Relaxed crystal structures

Ca3MgTe4 (R-3m), relaxed in r2SCAN+rVV10:
{"group": "R-3m", "cell": {"a": 4.409, "c": 43.354}, "sites": [["Mg", "3a", 0, 0, 0], ["Ca", "3b", 0, 0, 0.5], ["Ca", "6c", 0, 0, 0.2524], ["Te", "6c", 0, 0, 0.1238], ["Te", "6c", 0, 0, 0.3707]]}

Sr4MgTe5 (R-3m), relaxed in r2SCAN+rVV10:
{"group": "R-3m", "cell": {"a": 4.605, "c": 56.682}, "sites": [["Mg", "3a", 0, 0, 0], ["Sr", "6c", 0, 0, 0.2013], ["Sr", "6c", 0, 0, 0.396], ["Te", "3b", 0, 0, 0.5], ["Te", "6c", 0, 0, 0.0974], ["Te", "6c", 0, 0, 0.3058]]}

Ca3MgTe4 (P-3m1), relaxed in r2SCAN+rVV10:
{"group": "P-3m1", "cell": {"a": 4.366, "c": 14.832}, "sites": [["Mg", "1a", 0, 0, 0], ["Ca", "1b", 0, 0, 0.5], ["Ca", "2c", 0, 0, 0.2418], ["Te", "2d", "1/3", "2/3", 0.1114], ["Te", "2d", "1/3", "2/3", 0.6291]]}

Ca4MgTe5 (R-3m), relaxed in r2SCAN+rVV10:
{"group": "R-3m", "cell": {"a": 4.406, "c": 55.065}, "sites": [["Mg", "3a", 0, 0, 0], ["Ca", "6c", 0, 0, 0.2697], ["Ca", "6c", 0, 0, 0.2003], ["Te", "3b", 0, 0, 0.5], ["Te", "6c", 0, 0, 0.0983], ["Te", "6c", 0, 0, 0.3628]]}

Ca2MgTe3 (C2/m), relaxed in r2SCAN+rVV10:
{"group": "C2/m", "cell": {"a": 7.608, "b": 13.171, "c": 7.613, "beta": 109.49}, "sites": [["Mg", "4g", 0, 0.1683, 0], ["Ca", "2b", 0, 0.5, 0], ["Ca", "2c", 0, 0, 0.5], ["Ca", "4h", 0, 0.6634, 0.5], ["Te", "4i", 0.2341, 0, 0.236], ["Te", "8j", 0.2516, 0.3279, 0.2378]]}

Ca2MgTe3 (Cmc21), relaxed in r2SCAN+rVV10:
{"group": "Cmc2_1", "cell": {"a": 13.112, "b": 7.567, "c": 14.531}, "sites": [["Mg", "8b", 0.3326, 0.3341, 0.1172], ["Ca", "4a", 0, 0.3319, 0.1136], ["Ca", "4a", 0, 0.3373, 0.3686], ["Ca", "8b", 0.3351, 0.3314, 0.3694], ["Te", "4a", 0, 0.9864, -0.0006], ["Te", "8b", 0.3277, 0.0071, -0.0004], ["Te", "4a", 0, 0.6752, 0.236], ["Te", "8b", 0.3289, 0.6622, 0.2367]]}

Ca2MgTe3 (P63/mmc), relaxed in r2SCAN+rVV10:
{"group": "P6_3/mmc", "cell": {"a": 4.368, "c": 21.788}, "sites": [["Mg", "2a", 0, 0, 0], ["Ca", "4f", "1/3", "2/3", 0.662], ["Te", "2b", 0, 0, 0.25], ["Te", "4f", "1/3", "2/3", 0.0749]]}

Ca3Mg2Te5 (P63/mmc), relaxed in r2SCAN+rVV10:
{"group": "P6_3/mmc", "cell": {"a": 4.355, "c": 35.997}, "sites": [["Ca", "2a", 0, 0, 0], ["Ca", "4f", "1/3", "2/3", 0.1967], ["Mg", "4f", "1/3", "2/3", 0.5984], ["Te", "4f", "1/3", "2/3", 0.053], ["Te", "4e", 0, 0, 0.1438], ["Te", "2d", "1/3", "2/3", 0.75]]}
